Relaxed crystal structures

C2O5F2 (P41212), relaxed in r2SCAN+rVV10:
{"group": "P4_12_12", "cell": {"a": 5.997, "c": 11.788}, "sites": [["C", "8b", 0.2004, 0.2644, 0.204], ["O", "4a", 0.6455, 0.6455, 0], ["O", "8b", 0.0797, 0.165, 0.2872], ["O", "8b", 0.1427, 0.3352, 0.1153], ["F", "8b", 0.0952, 0.7711, 0.0056]]}

CO2 (Pa-3), relaxed in r2SCAN+rVV10:
{"group": "Pa-3", "cell": {"a": 5.442}, "sites": [["C", "4a", 0, 0, 0], ["O", "8c", 0.1231, 0.1231, 0.1231]]}

CO2 (Pa-3), relaxed in r2SCAN:
{"group": "Pa-3", "cell": {"a": 5.578}, "sites": [["C", "4a", 0, 0, 0], ["O", "8c", 0.1201, 0.1201, 0.1201]]}

CO2 (Cmce), relaxed in r2SCAN+rVV10:
{"group": "Cmce", "cell": {"a": 5.284, "b": 4.757, "c": 6.434}, "sites": [["C", "4a", 0, 0, 0], ["O", "8f", 0, 0.1963, 0.1071]]}

CO2 (P42/mnm), relaxed in r2SCAN+rVV10:
{"group": "P4_2/mnm", "cell": {"a": 4.193, "c": 4.604}, "sites": [["C", "2a", 0, 0, 0], ["O", "4f", 0.1957, 0.1957, 0]]}

CO2 (R-3c), relaxed in r2SCAN+rVV10:
{"group": "R-3c", "cell": {"a": 9.671, "c": 11.964}, "sites": [["C", "6b", 0, 0, 0], ["C", "18e", 0.7471, 0, 0.25], ["O", "12c", 0, 0, 0.097], ["O", "36f", 0.3166, 0.1892, 0.2882]]}

CO2 (R-3m), relaxed in r2SCAN+rVV10:
{"group": "R-3m", "cell": {"a": 5.145, "c": 5.325}, "sites": [["C", "3a", 0, 0, 0], ["O", "6c", 0, 0, 0.2181]]}

CO2 (I-42d), relaxed in r2SCAN+rVV10:
{"group": "I-42d", "cell": {"a": 3.889, "c": 5.93}, "sites": [["C", "4a", 0, 0, 0], ["O", "8d", 0.1698, 0.25, 0.125]]}
